Relaxed structures: Pmmn CuTe(001) on P-4m2 AlGaAs2(100) [zincblende (110)]

7 cells of CuTe(001) on 4 of AlGaAs2(100), with [010] along [010]; the film is strained by +1.5% and +0.3% in the plane and −1.4% along its normal. The learned potential PET-MAD placed the film on the substrate, for up to three pairs of terminations. DFT then relaxed up to 6 Å on each side of the interface, with the rest of the substrate held and the rest of the film rigid, and the same atoms of each slab alone.

The interface (24 Al, 48 As, 28 Cu, 24 Ga and 28 Te atoms), relaxed in r2SCAN+rVV10:
152
Lattice="3.9959 0 0 0 22.6875 0 0 0 50.4" pbc="T T F"
As 1.995 4.082 7.435
As 1.995 9.754 7.435
As 1.995 15.426 7.435
As 1.995 21.098 7.435
Ga 3.993 5.254 8.127
Ga 3.993 10.925 8.127
Ga 3.993 16.597 8.127
Ga 3.993 22.269 8.127
Al 1.998 2.847 9.566
Al 1.998 8.518 9.566
Al 1.998 14.19 9.566
Al 1.998 19.862 9.566
As 3.994 1.431 9.684
As 3.994 7.103 9.684
As 3.994 12.775 9.684
As 3.994 18.447 9.684
As 2.001 4.216 11.638
As 2.001 9.888 11.638
As 2.001 15.56 11.638
As 2.001 21.232 11.638
Ga 0.004 5.654 11.682
Ga 0.004 11.325 11.682
Ga 0.004 16.997 11.682
Ga 0.004 22.669 11.682
As 0 1.421 13.66
Al 1.998 2.836 13.66
As 0 7.093 13.66
Al 1.998 8.508 13.66
As 0 12.765 13.66
Al 1.998 14.18 13.66
As 0 18.437 13.66
Al 1.998 19.852 13.66
Ga 0 0 15.658
As 1.998 4.251 15.658
Ga 0 5.672 15.658
As 1.998 9.923 15.658
Ga 0 11.344 15.658
As 1.998 15.595 15.658
Ga 0 17.016 15.658
As 1.998 21.267 15.658
As 0 1.421 17.656
Al 1.998 2.836 17.656
As 0 7.093 17.656
Al 1.998 8.508 17.656
As 0 12.765 17.656
Al 1.998 14.18 17.656
As 0 18.437 17.656
Al 1.998 19.852 17.656
Ga 0 0 19.654
As 1.998 4.251 19.654
Ga 0 5.672 19.654
As 1.998 9.923 19.654
Ga 0 11.344 19.654
As 1.998 15.595 19.654
Ga 0 17.016 19.654
As 1.998 21.267 19.654
As 0 1.421 21.652
Al 1.998 2.836 21.652
As 0 7.093 21.652
Al 1.998 8.508 21.652
As 0 12.765 21.652
Al 1.998 14.18 21.652
As 0 18.437 21.652
Al 1.998 19.852 21.652
Ga 0 0 23.65
As 1.998 4.251 23.65
Ga 0 5.672 23.65
As 1.998 9.923 23.65
Ga 0 11.344 23.65
As 1.998 15.595 23.65
Ga 0 17.016 23.65
As 1.998 21.267 23.65
As 0 7.081 25.638
Al 1.998 8.482 25.62
As 3.995 12.786 25.606
As 3.995 1.44 25.65
Al 1.997 2.871 25.676
Al 1.997 14.191 25.653
As 3.995 18.401 25.668
Al 1.997 19.838 25.655
As 1.997 9.953 27.556
Ga 3.995 11.352 27.572
As 1.997 21.314 27.648
Ga 3.995 0.054 27.679
As 1.997 4.343 27.691
Ga 3.995 5.774 27.715
As 1.997 15.539 27.721
Ga 3.995 16.976 27.693
Al 1.997 19.548 29.304
Al 1.997 2.622 29.403
Al 1.998 13.722 29.38
Al 1.998 8.53 29.511
As 0 7.184 29.717
As 0 12.424 29.731
As 3.995 18.283 29.745
As 3.995 1.322 29.761
Te 2 9.993 32.07
Te 2.001 3.563 32.364
Te 2.001 6.554 32.39
Te 2 13.796 32.382
Te 2 16.883 32.395
Te 2 0.383 32.522
Te 2.001 19.949 32.495
Cu 0.002 9.957 33.702
Cu 0.003 3.588 34.033
Cu 0.003 6.656 34.038
Cu 0.002 13.676 33.974
Cu 2 11.767 34.077
Cu 0.003 16.844 34.066
Cu 0.003 19.845 34.135
Cu 0.003 0.43 34.172
Cu 2 8.39 34.289
Cu 2.001 15.372 34.606
Cu 2.001 1.968 34.667
Cu 2.001 5.14 34.674
Cu 2.001 18.207 34.732
Cu 2.001 21.539 34.705
Te 0.002 11.731 35.727
Te 0.002 8.489 35.945
Te 0.003 15.053 36.193
Te 0.003 2.095 36.278
Te 0.003 5.215 36.272
Te 0.003 18.339 36.338
Te 0.003 21.451 36.313
Te 2.001 0.433 39.374
Te 2.001 3.675 39.374
Te 2.001 6.916 39.374
Te 2.001 10.157 39.374
Te 2.001 13.398 39.374
Te 2.001 16.639 39.374
Te 2.001 19.88 39.374
Cu 0.006 0.442 41.023
Cu 0.006 3.683 41.023
Cu 0.006 6.924 41.023
Cu 0.006 10.165 41.023
Cu 0.006 13.406 41.023
Cu 0.006 16.647 41.023
Cu 0.006 19.888 41.023
Cu 1.998 2.054 41.513
Cu 1.998 5.296 41.513
Cu 1.998 8.537 41.513
Cu 1.998 11.778 41.513
Cu 1.998 15.019 41.513
Cu 1.998 18.26 41.513
Cu 1.998 21.501 41.513
Te 3.993 2.053 43.171
Te 3.993 5.293 43.171
Te 3.993 8.535 43.171
Te 3.993 11.776 43.171
Te 3.993 15.017 43.171
Te 3.993 18.258 43.171
Te 3.993 21.499 43.171

The strained slab of Pmmn CuTe(001) alone (28 Cu and 28 Te atoms), relaxed in r2SCAN+rVV10:
56
Lattice="3.9959 0 0 0 22.6875 0 0 0 24" pbc="T T F"
Te 2 0.436 6.655
Te 2 3.679 6.657
Te 2 6.918 6.658
Te 2.001 10.161 6.656
Te 2.001 13.4 6.657
Te 2.002 16.642 6.651
Te 2.001 19.881 6.659
Cu 0.003 0.439 8.309
Cu 0.002 3.674 8.31
Cu 0.002 6.924 8.311
Cu 0.003 10.155 8.31
Cu 0.003 13.407 8.309
Cu 0.004 16.639 8.305
Cu 0.003 19.88 8.311
Cu 2 2.054 8.798
Cu 2 5.299 8.798
Cu 2.001 8.541 8.8
Cu 2.001 11.778 8.796
Cu 2.002 15.03 8.798
Cu 2.002 18.251 8.797
Cu 2.001 21.507 8.797
Te 0.002 2.057 10.444
Te 0.002 5.297 10.442
Te 0.003 8.538 10.446
Te 0.003 11.783 10.441
Te 0.004 15.02 10.444
Te 0.004 18.261 10.443
Te 0.003 21.5 10.442
Te 2.003 0.438 13.538
Te 2.003 3.679 13.538
Te 2.003 6.92 13.538
Te 2.003 10.161 13.538
Te 2.003 13.402 13.538
Te 2.003 16.643 13.538
Te 2.003 19.884 13.538
Cu 0.008 0.446 15.187
Cu 0.008 3.687 15.187
Cu 0.008 6.928 15.187
Cu 0.008 10.169 15.187
Cu 0.008 13.41 15.187
Cu 0.008 16.651 15.187
Cu 0.008 19.892 15.187
Cu 2 2.059 15.677
Cu 2 5.3 15.677
Cu 2 8.541 15.677
Cu 2 11.782 15.677
Cu 2 15.023 15.677
Cu 2 18.264 15.677
Cu 2 21.505 15.677
Te 3.995 2.057 17.335
Te 3.995 5.298 17.335
Te 3.995 8.539 17.335
Te 3.995 11.78 17.335
Te 3.995 15.021 17.335
Te 3.995 18.262 17.335
Te 3.995 21.503 17.335

The interface (24 Al, 48 As, 28 Cu, 24 Ga and 28 Te atoms), relaxed in r2SCAN+rVV10:
152
Lattice="3.9959 0 0 0 22.6875 0 0 0 50.4" pbc="T T F"
As 3.987 1.241 7.153
As 3.987 6.913 7.153
As 3.987 12.585 7.153
As 3.987 18.257 7.153
Al 1.989 2.427 7.81
Al 1.989 8.099 7.81
Al 1.989 13.771 7.81
Al 1.989 19.442 7.81
Ga 0 0.022 9.301
Ga 0 5.694 9.301
Ga 0 11.366 9.301
Ga 0 17.037 9.301
As 1.997 4.26 9.392
As 1.997 9.932 9.392
As 1.997 15.604 9.392
As 1.997 21.276 9.392
As 3.993 1.405 11.367
Al 1.996 2.828 11.393
As 3.993 7.076 11.367
Al 1.996 8.499 11.393
As 3.993 12.748 11.367
Al 1.996 14.171 11.393
As 3.993 18.42 11.367
Al 1.996 19.843 11.393
Ga 0 0 13.378
As 1.998 4.251 13.378
Ga 0 5.672 13.378
As 1.998 9.923 13.378
Ga 0 11.344 13.378
As 1.998 15.595 13.378
Ga 0 17.016 13.378
As 1.998 21.267 13.378
As 0 1.421 15.376
Al 1.998 2.836 15.376
As 0 7.093 15.376
Al 1.998 8.508 15.376
As 0 12.765 15.376
Al 1.998 14.18 15.376
As 0 18.437 15.376
Al 1.998 19.852 15.376
Ga 0 0 17.374
As 1.998 4.251 17.374
Ga 0 5.672 17.374
As 1.998 9.923 17.374
Ga 0 11.344 17.374
As 1.998 15.595 17.374
Ga 0 17.016 17.374
As 1.998 21.267 17.374
As 0 1.421 19.372
Al 1.998 2.836 19.372
As 0 7.093 19.372
Al 1.998 8.508 19.372
As 0 12.765 19.372
Al 1.998 14.18 19.372
As 0 18.437 19.372
Al 1.998 19.852 19.372
Ga 0 0 21.37
As 1.998 4.251 21.37
Ga 0 5.672 21.37
As 1.998 9.923 21.37
Ga 0 11.344 21.37
As 1.998 15.595 21.37
Ga 0 17.016 21.37
As 1.998 21.267 21.37
As 0 1.421 23.368
Al 1.998 2.836 23.368
As 0 7.093 23.368
Al 1.998 8.508 23.368
As 0 12.765 23.368
Al 1.998 14.18 23.368
As 0 18.437 23.368
Al 1.998 19.852 23.368
Ga 0.003 11.326 25.337
Ga 0.001 17.002 25.344
As 2 4.226 25.393
Ga 0.002 5.659 25.351
As 2.001 9.902 25.379
As 1.999 15.577 25.378
As 1.997 21.244 25.392
Ga 3.995 22.678 25.358
As 0.001 7.12 27.345
As 0.001 12.78 27.326
As 3.994 18.437 27.35
As 0 1.431 27.37
Al 2 8.538 27.442
Al 1.999 14.193 27.426
Al 1.996 19.858 27.449
Al 1.998 2.857 27.461
Ga 0.001 5.306 28.934
Ga 0.002 10.962 28.904
Ga 3.995 16.591 28.906
Ga 3.995 22.28 28.944
As 1.999 4.113 29.579
As 2.001 9.778 29.567
As 1.997 15.401 29.567
As 1.998 21.079 29.584
Te 0.005 0 32.612
Te 0.006 3.174 32.628
Te 0.005 6.457 32.567
Te 0.004 12.915 32.56
Te 0.005 19.39 32.579
Te 0.004 9.668 32.685
Te 0.004 16.194 32.678
Cu 2.003 6.413 34.225
Cu 2.002 12.924 34.221
Cu 2.004 19.439 34.235
Cu 2.004 3.219 34.271
Cu 2.002 9.675 34.317
Cu 2.003 16.165 34.309
Cu 2.004 22.631 34.256
Cu 0.006 4.833 34.742
Cu 0.006 20.995 34.739
Cu 0.006 1.591 34.771
Cu 0.005 7.999 34.773
Cu 0.005 11.364 34.758
Cu 0.005 14.478 34.752
Cu 0.005 17.86 34.77
Te 2.004 1.571 36.407
Te 2.003 4.826 36.398
Te 2.003 8.037 36.412
Te 2.003 11.309 36.407
Te 2.003 14.539 36.401
Te 2.003 17.797 36.41
Te 2.004 21.042 36.394
Te 0.005 3.204 39.611
Te 0.005 6.446 39.611
Te 0.005 9.687 39.611
Te 0.005 12.928 39.611
Te 0.005 16.169 39.611
Te 0.005 19.41 39.611
Te 0.005 22.651 39.611
Cu 2.006 3.212 41.259
Cu 2.006 6.454 41.259
Cu 2.006 9.695 41.259
Cu 2.006 12.936 41.259
Cu 2.006 16.177 41.259
Cu 2.006 19.418 41.259
Cu 2.006 22.659 41.259
Cu 0.002 1.584 41.749
Cu 0.002 4.825 41.749
Cu 0.002 8.066 41.749
Cu 0.002 11.307 41.749
Cu 0.002 14.549 41.749
Cu 0.002 17.79 41.749
Cu 0.002 21.031 41.749
Te 1.997 1.582 43.407
Te 1.997 4.823 43.407
Te 1.997 8.064 43.407
Te 1.997 11.306 43.407
Te 1.997 14.547 43.407
Te 1.997 17.788 43.407
Te 1.997 21.029 43.407
